Relaxed structures from a DFT study of Cl at the Σ11 (332)[1-10] symmetric tilt grain boundary in fcc Cu

They can include metastable forms and reference structures, such as a clean host or a free molecule. Learned potentials proposed many of the starting structures, and made any amorphous part.

A periodic cell (ClCu247), relaxed in r2SCAN with the first 40 atoms held:
248
Lattice="10.1135 0 0 5.0567 11.8591 0 0 0 24.1077" pbc="T T T"
Cu 1.264 0.145 0.593
Cu 3.793 0.145 0.593
Cu 6.321 0.145 0.593
Cu 8.849 0.145 0.593
Cu 2.528 2.314 0.646
Cu 5.057 2.314 0.646
Cu 7.585 2.314 0.646
Cu 10.113 2.314 0.646
Cu 3.793 4.415 1.07
Cu 6.321 4.415 1.07
Cu 8.849 4.415 1.07
Cu 11.377 4.415 1.07
Cu 5.057 6.715 1.414
Cu 7.585 6.715 1.414
Cu 10.113 6.715 1.414
Cu 12.641 6.715 1.414
Cu 6.321 8.959 1.498
Cu 8.849 8.959 1.498
Cu 11.377 8.959 1.498
Cu 13.906 8.959 1.498
Cu 3.793 3.03 22.609
Cu 6.321 3.03 22.609
Cu 8.849 3.03 22.609
Cu 11.377 3.03 22.609
Cu 2.528 0.786 22.694
Cu 5.057 0.786 22.694
Cu 7.585 0.786 22.694
Cu 10.113 0.786 22.694
Cu 6.321 10.344 23.037
Cu 8.849 10.344 23.037
Cu 11.377 10.344 23.037
Cu 13.906 10.344 23.037
Cu 3.793 6.074 23.515
Cu 6.321 6.074 23.515
Cu 8.849 6.074 23.515
Cu 11.377 6.074 23.515
Cu 5.057 8.244 23.462
Cu 7.585 8.244 23.462
Cu 10.113 8.244 23.462
Cu 12.641 8.244 23.462
Cu 5.059 10.948 2.358
Cu 7.585 10.947 2.357
Cu 10.113 10.948 2.355
Cu 12.643 10.949 2.356
Cu 1.264 1.308 2.695
Cu 3.793 1.308 2.692
Cu 6.321 1.31 2.692
Cu 8.849 1.309 2.692
Cu 2.527 3.45 2.982
Cu 5.055 3.451 2.984
Cu 7.584 3.451 2.983
Cu 10.113 3.45 2.982
Cu 3.791 5.649 3.295
Cu 6.319 5.649 3.296
Cu 8.848 5.649 3.294
Cu 11.376 5.649 3.294
Cu 5.057 7.881 3.575
Cu 7.583 7.88 3.574
Cu 10.113 7.88 3.575
Cu 12.643 7.88 3.575
Cu 6.321 9.936 4.178
Cu 8.848 9.935 4.171
Cu 11.378 9.937 4.168
Cu 13.907 9.936 4.17
Cu 2.529 0.23 4.605
Cu 5.057 0.229 4.603
Cu 7.585 0.23 4.603
Cu 10.112 0.23 4.606
Cu 1.263 2.409 4.917
Cu 3.792 2.408 4.913
Cu 6.32 2.409 4.914
Cu 8.848 2.409 4.913
Cu 2.527 4.589 5.208
Cu 5.056 4.59 5.21
Cu 7.585 4.59 5.21
Cu 10.112 4.589 5.208
Cu 3.795 6.78 5.515
Cu 6.322 6.783 5.515
Cu 8.85 6.78 5.513
Cu 11.378 6.781 5.513
Cu 5.058 8.897 6.012
Cu 7.585 8.897 6.012
Cu 10.116 8.897 6.003
Cu 12.643 8.897 6.004
Cu 6.322 11.011 6.518
Cu 8.849 11.006 6.515
Cu 11.379 11.006 6.515
Cu 13.909 11.007 6.516
Cu 2.53 1.341 6.835
Cu 5.058 1.338 6.831
Cu 7.585 1.339 6.832
Cu 10.114 1.341 6.836
Cu 3.797 3.518 7.129
Cu 6.322 3.52 7.133
Cu 8.847 3.519 7.13
Cu 11.378 3.516 7.13
Cu 2.527 5.695 7.437
Cu 5.061 5.7 7.439
Cu 7.584 5.7 7.439
Cu 10.118 5.695 7.437
Cu 3.803 7.862 7.841
Cu 8.842 7.863 7.84
Cu 11.38 7.866 7.847
Cu 6.321 7.86 7.855
Cu 10.101 9.918 8.444
Cu 12.654 9.92 8.443
Cu 5.063 9.917 8.458
Cu 7.579 9.916 8.458
Cu 1.264 0.283 8.743
Cu 3.788 0.279 8.739
Cu 6.32 0.274 8.741
Cu 8.853 0.279 8.739
Cu 2.534 2.476 9.071
Cu 5.061 2.471 9.062
Cu 7.58 2.471 9.063
Cu 10.107 2.476 9.074
Cu 11.377 4.581 9.349
Cu 3.801 4.612 9.354
Cu 6.319 4.618 9.358
Cu 8.838 4.61 9.356
Cu 10.057 6.867 9.631
Cu 12.699 6.866 9.631
Cu 5.066 6.854 9.684
Cu 7.575 6.855 9.683
Cu 11.377 8.947 10.431
Cu 6.319 8.85 10.537
Cu 3.8 8.861 10.535
Cu 8.839 8.858 10.537
Cu 5.062 11.085 10.632
Cu 7.579 11.083 10.632
Cu 10.103 11.089 10.63
Cu 12.651 11.09 10.63
Cu 1.266 1.5 10.977
Cu 3.808 1.481 10.97
Cu 6.324 1.498 10.981
Cu 8.838 1.481 10.969
Cu 2.556 3.546 11.434
Cu 10.088 3.548 11.435
Cu 5.065 3.587 11.419
Cu 7.579 3.587 11.418
Cl 11.38 6.122 11.429
Cu 3.876 5.756 11.472
Cu 6.319 5.777 11.465
Cu 8.764 5.759 11.471
Cu 6.319 11.7 12.646
Cu 8.846 11.695 12.648
Cu 11.376 11.692 12.643
Cu 13.907 11.696 12.647
Cu 5.056 9.53 12.693
Cu 7.583 9.528 12.694
Cu 10.113 9.52 12.681
Cu 12.64 9.521 12.682
Cu 6.319 7.432 13.138
Cu 3.82 7.431 13.164
Cu 8.818 7.429 13.165
Cu 11.373 7.444 13.272
Cu 2.564 5.088 13.517
Cu 5.065 5.125 13.488
Cu 7.571 5.126 13.486
Cu 10.071 5.092 13.513
Cu 1.264 2.888 13.573
Cu 3.796 2.879 13.571
Cu 6.322 2.884 13.579
Cu 8.846 2.879 13.571
Cu 2.527 0.891 14.423
Cu 5.055 0.891 14.416
Cu 7.585 0.891 14.416
Cu 10.113 0.891 14.423
Cu 11.376 10.537 14.748
Cu 6.319 10.541 14.752
Cu 8.847 10.538 14.753
Cu 13.905 10.538 14.753
Cu 5.066 8.407 15.062
Cu 7.572 8.407 15.061
Cu 10.097 8.405 15.072
Cu 12.653 8.404 15.071
Cu 3.789 6.203 15.372
Cu 6.32 6.199 15.369
Cu 8.848 6.202 15.371
Cu 11.375 6.171 15.391
Cu 2.526 3.958 15.667
Cu 5.059 3.968 15.655
Cu 7.585 3.968 15.653
Cu 10.118 3.958 15.663
Cu 1.265 1.901 16.248
Cu 3.796 1.909 16.24
Cu 6.322 1.908 16.241
Cu 8.847 1.909 16.24
Cu 5.057 11.619 16.674
Cu 7.586 11.619 16.674
Cu 10.114 11.617 16.669
Cu 12.643 11.617 16.669
Cu 6.322 9.448 16.989
Cu 8.848 9.444 16.985
Cu 11.378 9.445 16.985
Cu 13.908 9.443 16.985
Cu 5.056 7.262 17.279
Cu 7.586 7.262 17.278
Cu 10.114 7.26 17.288
Cu 12.64 7.26 17.288
Cu 3.793 5.068 17.591
Cu 6.322 5.07 17.59
Cu 8.851 5.069 17.588
Cu 11.379 5.064 17.609
Cu 2.53 2.953 18.087
Cu 5.058 2.954 18.087
Cu 7.583 2.954 18.086
Cu 10.113 2.952 18.086
Cu 1.263 0.844 18.595
Cu 3.792 0.844 18.588
Cu 6.32 0.843 18.587
Cu 8.847 0.845 18.588
Cu 5.055 10.514 18.904
Cu 7.585 10.514 18.904
Cu 10.112 10.515 18.902
Cu 12.641 10.514 18.903
Cu 3.791 8.334 19.199
Cu 6.319 8.331 19.195
Cu 8.847 8.334 19.198
Cu 11.375 8.334 19.2
Cu 5.055 6.152 19.505
Cu 7.585 6.152 19.504
Cu 10.111 6.152 19.509
Cu 12.641 6.151 19.51
Cu 3.792 3.997 19.93
Cu 6.32 3.999 19.929
Cu 8.849 3.998 19.928
Cu 11.377 3.993 19.936
Cu 2.528 1.944 20.53
Cu 5.057 1.945 20.53
Cu 7.583 1.945 20.529
Cu 10.111 1.945 20.531
Cu 6.321 11.574 20.815
Cu 8.849 11.577 20.814
Cu 11.377 11.576 20.813
Cu 13.906 11.577 20.814
Cu 5.057 9.376 21.127
Cu 7.584 9.377 21.127
Cu 10.113 9.378 21.128
Cu 12.642 9.377 21.127
Cu 3.793 7.235 21.416
Cu 6.321 7.234 21.415
Cu 8.85 7.235 21.416
Cu 11.378 7.235 21.417
Cu 5.057 5.014 21.749
Cu 7.585 5.014 21.748
Cu 10.113 5.014 21.75
Cu 2.529 5.014 21.75

A periodic cell (ClCu247), relaxed in r2SCAN with the first 40 atoms held:
248
Lattice="10.1135 0 0 5.0567 11.8591 0 0 0 24.1077" pbc="T T T"
Cu 1.264 0.145 0.593
Cu 3.793 0.145 0.593
Cu 6.321 0.145 0.593
Cu 8.849 0.145 0.593
Cu 2.528 2.314 0.646
Cu 5.057 2.314 0.646
Cu 7.585 2.314 0.646
Cu 10.113 2.314 0.646
Cu 3.793 4.415 1.07
Cu 6.321 4.415 1.07
Cu 8.849 4.415 1.07
Cu 11.377 4.415 1.07
Cu 5.057 6.715 1.414
Cu 7.585 6.715 1.414
Cu 10.113 6.715 1.414
Cu 12.641 6.715 1.414
Cu 6.321 8.959 1.498
Cu 8.849 8.959 1.498
Cu 11.377 8.959 1.498
Cu 13.906 8.959 1.498
Cu 3.793 3.03 22.609
Cu 6.321 3.03 22.609
Cu 8.849 3.03 22.609
Cu 11.377 3.03 22.609
Cu 2.528 0.786 22.694
Cu 5.057 0.786 22.694
Cu 7.585 0.786 22.694
Cu 10.113 0.786 22.694
Cu 6.321 10.344 23.037
Cu 8.849 10.344 23.037
Cu 11.377 10.344 23.037
Cu 13.906 10.344 23.037
Cu 3.793 6.074 23.515
Cu 6.321 6.074 23.515
Cu 8.849 6.074 23.515
Cu 11.377 6.074 23.515
Cu 5.057 8.244 23.462
Cu 7.585 8.244 23.462
Cu 10.113 8.244 23.462
Cu 12.641 8.244 23.462
Cu 5.057 10.945 2.36
Cu 7.585 10.945 2.357
Cu 10.114 10.947 2.356
Cu 12.643 10.946 2.357
Cu 1.264 1.307 2.691
Cu 3.794 1.308 2.693
Cu 6.321 1.308 2.692
Cu 8.85 1.307 2.691
Cu 2.529 3.449 2.981
Cu 7.584 3.449 2.981
Cu 10.113 3.445 2.976
Cu 5.057 3.45 2.984
Cu 3.793 5.647 3.296
Cu 6.319 5.648 3.295
Cu 8.848 5.647 3.294
Cu 11.377 5.647 3.296
Cu 5.058 7.878 3.575
Cu 7.588 7.876 3.579
Cu 10.115 7.877 3.579
Cu 12.642 7.874 3.582
Cu 6.321 9.93 4.177
Cu 8.851 9.931 4.171
Cu 11.378 9.932 4.171
Cu 13.907 9.93 4.177
Cu 2.526 0.228 4.599
Cu 5.058 0.228 4.602
Cu 7.589 0.228 4.6
Cu 10.115 0.224 4.603
Cu 1.266 2.406 4.909
Cu 3.794 2.408 4.914
Cu 6.32 2.408 4.915
Cu 8.849 2.405 4.911
Cu 2.531 4.587 5.209
Cu 5.057 4.588 5.213
Cu 7.582 4.587 5.209
Cu 10.113 4.577 5.193
Cu 3.796 6.775 5.52
Cu 6.321 6.776 5.518
Cu 8.853 6.774 5.518
Cu 11.376 6.774 5.521
Cu 5.056 8.889 6.021
Cu 7.582 8.896 6.01
Cu 10.115 8.902 6.017
Cu 12.647 8.894 6.011
Cu 6.32 11.001 6.521
Cu 8.841 11.013 6.506
Cu 11.388 11.014 6.507
Cu 13.909 11.001 6.52
Cu 2.527 1.337 6.829
Cu 5.058 1.337 6.833
Cu 7.588 1.337 6.829
Cu 10.115 1.336 6.824
Cu 3.796 3.518 7.135
Cu 6.318 3.518 7.135
Cu 8.847 3.51 7.125
Cu 11.381 3.51 7.123
Cu 2.522 5.693 7.447
Cu 5.057 5.7 7.444
Cu 7.591 5.691 7.447
Cu 10.113 5.664 7.422
Cu 8.842 7.841 7.819
Cu 11.387 7.841 7.822
Cu 3.793 7.858 7.862
Cu 6.322 7.858 7.859
Cu 10.113 9.96 8.417
Cu 5.057 9.914 8.468
Cu 7.59 9.909 8.465
Cu 12.638 9.911 8.464
Cu 1.259 0.279 8.736
Cu 3.79 0.284 8.739
Cu 6.324 0.285 8.74
Cu 8.856 0.28 8.735
Cu 7.57 2.449 9.061
Cu 2.543 2.45 9.061
Cu 5.057 2.48 9.075
Cu 10.114 2.463 9.058
Cu 8.823 4.554 9.347
Cu 11.402 4.555 9.346
Cu 3.792 4.618 9.366
Cu 6.32 4.618 9.365
Cu 7.526 6.844 9.686
Cu 12.702 6.842 9.688
Cu 5.056 6.856 9.703
Cl 10.12 7.181 10.096
Cu 3.807 8.86 10.559
Cu 6.306 8.858 10.562
Cu 8.774 9.028 10.583
Cu 11.452 9.034 10.573
Cu 5.058 11.095 10.638
Cu 7.562 11.126 10.636
Cu 10.114 11.146 10.63
Cu 12.667 11.129 10.636
Cu 1.268 1.507 10.979
Cu 3.796 1.517 10.995
Cu 6.323 1.517 10.997
Cu 8.85 1.507 10.979
Cu 2.539 3.592 11.417
Cu 5.059 3.603 11.427
Cu 7.578 3.593 11.415
Cu 10.114 3.587 11.407
Cu 8.798 5.709 11.482
Cu 11.428 5.702 11.484
Cu 3.804 5.768 11.476
Cu 6.309 5.771 11.474
Cu 7.579 9.545 12.73
Cu 10.114 9.547 12.747
Cu 12.646 9.545 12.728
Cu 5.056 9.551 12.709
Cu 6.315 11.721 12.658
Cu 8.847 11.705 12.652
Cu 11.381 11.704 12.652
Cu 13.912 11.721 12.657
Cu 3.79 7.443 13.125
Cu 6.318 7.443 13.125
Cu 8.834 7.419 13.172
Cu 11.387 7.416 13.175
Cu 2.535 5.138 13.49
Cu 5.056 5.14 13.484
Cu 7.576 5.14 13.488
Cu 10.111 5.145 13.48
Cu 1.265 2.899 13.565
Cu 3.795 2.898 13.57
Cu 6.322 2.897 13.568
Cu 8.851 2.897 13.562
Cu 2.53 0.909 14.425
Cu 5.058 0.906 14.421
Cu 7.585 0.91 14.425
Cu 10.114 0.917 14.431
Cu 6.318 10.556 14.762
Cu 8.846 10.556 14.769
Cu 11.38 10.556 14.769
Cu 13.907 10.557 14.762
Cu 5.056 8.41 15.041
Cu 7.577 8.411 15.059
Cu 10.112 8.406 15.057
Cu 12.648 8.411 15.059
Cu 3.792 6.21 15.364
Cu 6.321 6.21 15.362
Cu 8.848 6.199 15.376
Cu 11.377 6.197 15.378
Cu 2.53 3.974 15.645
Cu 5.059 3.977 15.646
Cu 7.588 3.972 15.642
Cu 10.116 3.97 15.641
Cu 3.796 1.921 16.244
Cu 6.321 1.921 16.245
Cu 8.849 1.92 16.25
Cu 1.268 1.92 16.25
Cu 5.058 11.631 16.678
Cu 7.585 11.632 16.679
Cu 10.114 11.63 16.679
Cu 12.644 11.632 16.68
Cu 8.849 9.45 16.984
Cu 11.379 9.449 16.984
Cu 6.319 9.452 16.983
Cu 13.91 9.452 16.983
Cu 5.056 7.269 17.272
Cu 7.586 7.267 17.276
Cu 10.113 7.266 17.279
Cu 12.641 7.267 17.278
Cu 3.794 5.075 17.584
Cu 6.322 5.075 17.582
Cu 8.852 5.07 17.589
Cu 11.379 5.071 17.59
Cu 2.53 2.964 18.087
Cu 5.057 2.963 18.087
Cu 7.585 2.963 18.086
Cu 10.114 2.961 18.087
Cu 1.262 0.853 18.597
Cu 3.791 0.853 18.594
Cu 6.32 0.853 18.594
Cu 8.848 0.853 18.597
Cu 5.056 10.52 18.905
Cu 7.584 10.519 18.902
Cu 10.113 10.518 18.904
Cu 12.642 10.519 18.902
Cu 3.791 8.336 19.194
Cu 6.32 8.336 19.194
Cu 8.848 8.336 19.197
Cu 11.376 8.336 19.197
Cu 5.056 6.157 19.5
Cu 7.585 6.156 19.501
Cu 10.113 6.155 19.503
Cu 12.641 6.155 19.502
Cu 3.793 4.004 19.929
Cu 6.321 4.004 19.927
Cu 8.849 4.001 19.93
Cu 11.378 4.002 19.93
Cu 2.528 1.951 20.532
Cu 5.056 1.951 20.533
Cu 7.584 1.951 20.532
Cu 10.113 1.951 20.534
Cu 6.322 11.578 20.815
Cu 8.85 11.579 20.814
Cu 11.378 11.578 20.814
Cu 13.906 11.578 20.816
Cu 5.057 9.378 21.125
Cu 7.585 9.378 21.125
Cu 10.114 9.379 21.127
Cu 12.642 9.378 21.125
Cu 3.793 7.236 21.414
Cu 6.322 7.236 21.414
Cu 8.85 7.235 21.414
Cu 11.378 7.236 21.414
Cu 2.529 5.016 21.748
Cu 5.058 5.016 21.748
Cu 7.586 5.016 21.748
Cu 10.114 5.016 21.748

A periodic cell (ClCu247), relaxed in r2SCAN with the first 40 atoms held:
248
Lattice="10.1135 0 0 5.0567 11.8591 0 0 0 24.1077" pbc="T T T"
Cu 1.264 0.145 0.593
Cu 3.793 0.145 0.593
Cu 6.321 0.145 0.593
Cu 8.849 0.145 0.593
Cu 2.528 2.314 0.646
Cu 5.057 2.314 0.646
Cu 7.585 2.314 0.646
Cu 10.113 2.314 0.646
Cu 3.793 4.415 1.07
Cu 6.321 4.415 1.07
Cu 8.849 4.415 1.07
Cu 11.377 4.415 1.07
Cu 5.057 6.715 1.414
Cu 7.585 6.715 1.414
Cu 10.113 6.715 1.414
Cu 12.641 6.715 1.414
Cu 6.321 8.959 1.498
Cu 8.849 8.959 1.498
Cu 11.377 8.959 1.498
Cu 13.906 8.959 1.498
Cu 3.793 3.03 22.609
Cu 6.321 3.03 22.609
Cu 8.849 3.03 22.609
Cu 11.377 3.03 22.609
Cu 2.528 0.786 22.694
Cu 5.057 0.786 22.694
Cu 7.585 0.786 22.694
Cu 10.113 0.786 22.694
Cu 6.321 10.344 23.037
Cu 8.849 10.344 23.037
Cu 11.377 10.344 23.037
Cu 13.906 10.344 23.037
Cu 3.793 6.074 23.515
Cu 6.321 6.074 23.515
Cu 8.849 6.074 23.515
Cu 11.377 6.074 23.515
Cu 5.057 8.244 23.462
Cu 7.585 8.244 23.462
Cu 10.113 8.244 23.462
Cu 12.641 8.244 23.462
Cu 5.057 10.947 2.353
Cu 7.584 10.947 2.351
Cu 10.114 10.948 2.352
Cu 12.644 10.947 2.353
Cu 1.261 1.301 2.693
Cu 3.793 1.301 2.697
Cu 6.322 1.302 2.696
Cu 8.854 1.302 2.693
Cu 2.528 3.439 2.979
Cu 5.057 3.443 2.983
Cu 7.586 3.441 2.982
Cu 10.114 3.437 2.98
Cu 3.793 5.639 3.291
Cu 6.321 5.64 3.292
Cu 8.85 5.638 3.286
Cu 11.378 5.636 3.284
Cu 10.114 7.876 3.548
Cu 5.058 7.872 3.574
Cu 7.582 7.876 3.569
Cu 12.646 7.875 3.569
Cu 6.317 9.931 4.165
Cu 8.842 9.938 4.157
Cu 11.383 9.937 4.159
Cu 13.91 9.93 4.165
Cu 2.516 0.225 4.598
Cu 5.056 0.222 4.608
Cu 7.597 0.225 4.599
Cu 10.113 0.215 4.619
Cu 1.263 2.39 4.919
Cu 3.792 2.396 4.919
Cu 6.319 2.396 4.92
Cu 8.847 2.39 4.92
Cu 2.528 4.571 5.199
Cu 5.056 4.575 5.207
Cu 7.584 4.573 5.202
Cu 10.113 4.562 5.195
Cu 3.794 6.77 5.505
Cu 6.319 6.77 5.507
Cu 8.848 6.76 5.487
Cu 11.378 6.758 5.481
Cu 10.111 8.87 5.93
Cu 5.057 8.89 6
Cu 7.586 8.899 5.997
Cu 12.641 8.898 5.993
Cu 6.319 10.994 6.54
Cu 8.839 11.01 6.498
Cu 11.388 11.012 6.492
Cu 13.909 10.994 6.537
Cu 2.525 1.321 6.844
Cu 7.585 1.322 6.847
Cu 5.053 1.314 6.851
Cu 10.112 1.32 6.851
Cu 3.796 3.504 7.133
Cu 6.319 3.505 7.133
Cu 8.847 3.496 7.13
Cu 11.379 3.495 7.13
Cu 2.536 5.663 7.418
Cu 5.057 5.689 7.43
Cu 7.577 5.668 7.422
Cu 10.111 5.653 7.408
Cu 3.795 7.845 7.829
Cu 6.319 7.848 7.83
Cu 8.828 7.783 7.764
Cu 11.4 7.767 7.751
Cu 5.05 9.881 8.506
Cu 7.533 9.902 8.464
Cu 12.692 9.905 8.455
Cu 1.261 0.266 8.78
Cu 3.757 0.317 8.769
Cu 6.347 0.322 8.769
Cu 8.848 0.267 8.78
Cl 10.185 9.583 8.977
Cu 2.522 2.488 9.075
Cu 5.058 2.471 9.076
Cu 7.593 2.487 9.077
Cu 10.114 2.471 9.071
Cu 3.8 4.615 9.356
Cu 6.312 4.617 9.356
Cu 8.839 4.609 9.36
Cu 11.383 4.61 9.361
Cu 7.574 6.83 9.635
Cu 10.108 6.753 9.622
Cu 12.651 6.822 9.632
Cu 5.055 6.851 9.662
Cu 3.778 8.806 10.599
Cu 6.324 8.809 10.594
Cu 7.571 11.045 10.677
Cu 5.056 11.063 10.669
Cu 10.105 11.144 10.719
Cu 12.659 11.058 10.679
Cu 8.796 8.532 10.944
Cu 1.262 1.534 11
Cu 3.785 1.527 11.002
Cu 6.336 1.525 11.001
Cu 8.861 1.536 11.001
Cu 11.418 8.496 10.97
Cu 2.526 3.646 11.405
Cu 5.057 3.632 11.403
Cu 7.588 3.646 11.406
Cu 10.114 3.66 11.407
Cu 3.797 5.817 11.451
Cu 6.315 5.816 11.451
Cu 8.839 5.854 11.461
Cu 11.385 5.855 11.461
Cu 5.052 9.567 12.731
Cu 6.307 11.748 12.673
Cu 8.829 11.738 12.681
Cu 11.388 11.737 12.681
Cu 13.912 11.749 12.675
Cu 7.561 9.583 12.786
Cu 10.108 9.585 12.82
Cu 12.656 9.584 12.787
Cu 3.786 7.457 13.14
Cu 6.316 7.457 13.139
Cu 8.849 7.445 13.208
Cu 11.368 7.44 13.219
Cu 1.263 2.908 13.537
Cu 3.791 2.903 13.535
Cu 6.319 2.904 13.534
Cu 8.848 2.908 13.536
Cu 10.11 5.148 13.468
Cu 2.526 5.154 13.465
Cu 5.054 5.156 13.46
Cu 7.582 5.155 13.464
Cu 2.522 0.941 14.444
Cu 5.054 0.934 14.443
Cu 7.584 0.94 14.445
Cu 10.11 0.946 14.447
Cu 6.313 10.582 14.783
Cu 8.841 10.583 14.803
Cu 11.377 10.583 14.804
Cu 13.906 10.581 14.784
Cu 5.053 8.426 15.053
Cu 7.575 8.426 15.079
Cu 10.11 8.427 15.108
Cu 12.645 8.425 15.084
Cu 3.789 6.215 15.354
Cu 6.318 6.215 15.354
Cu 8.848 6.205 15.374
Cu 11.373 6.204 15.377
Cu 2.528 3.977 15.626
Cu 5.055 3.98 15.622
Cu 7.583 3.977 15.626
Cu 10.112 3.974 15.632
Cu 1.263 1.937 16.267
Cu 3.791 1.937 16.262
Cu 6.317 1.937 16.263
Cu 8.846 1.937 16.267
Cu 5.054 11.648 16.692
Cu 7.58 11.649 16.699
Cu 10.111 11.648 16.701
Cu 12.642 11.649 16.698
Cu 6.317 9.464 16.994
Cu 8.845 9.464 17.009
Cu 11.379 9.463 17.01
Cu 13.907 9.463 16.996
Cu 5.054 7.274 17.269
Cu 7.582 7.27 17.28
Cu 10.111 7.267 17.295
Cu 12.64 7.27 17.283
Cu 3.791 5.077 17.573
Cu 6.32 5.077 17.573
Cu 8.849 5.072 17.581
Cu 11.377 5.072 17.583
Cu 2.527 2.972 18.097
Cu 5.054 2.975 18.094
Cu 7.582 2.973 18.096
Cu 10.111 2.97 18.099
Cu 1.26 0.863 18.609
Cu 3.79 0.864 18.61
Cu 6.318 0.864 18.609
Cu 8.847 0.863 18.609
Cu 5.056 10.527 18.912
Cu 7.582 10.527 18.915
Cu 10.112 10.526 18.918
Cu 12.642 10.527 18.916
Cu 3.791 8.339 19.197
Cu 6.318 8.339 19.196
Cu 8.846 8.338 19.204
Cu 11.376 8.338 19.205
Cu 5.056 6.158 19.494
Cu 7.584 6.156 19.5
Cu 10.112 6.153 19.506
Cu 12.641 6.156 19.501
Cu 3.791 4.01 19.931
Cu 6.319 4.01 19.931
Cu 8.847 4.008 19.934
Cu 11.376 4.008 19.934
Cu 2.526 1.958 20.54
Cu 5.055 1.959 20.541
Cu 7.583 1.958 20.54
Cu 10.111 1.958 20.542
Cu 6.32 11.581 20.821
Cu 8.849 11.581 20.821
Cu 11.378 11.582 20.821
Cu 13.907 11.582 20.821
Cu 5.057 9.378 21.128
Cu 7.584 9.378 21.13
Cu 10.113 9.378 21.131
Cu 12.643 9.378 21.13
Cu 3.794 7.235 21.413
Cu 6.321 7.235 21.413
Cu 8.849 7.234 21.416
Cu 11.378 7.234 21.416
Cu 5.056 5.018 21.748
Cu 2.529 5.017 21.752
Cu 7.584 5.016 21.751
Cu 10.113 5.015 21.754
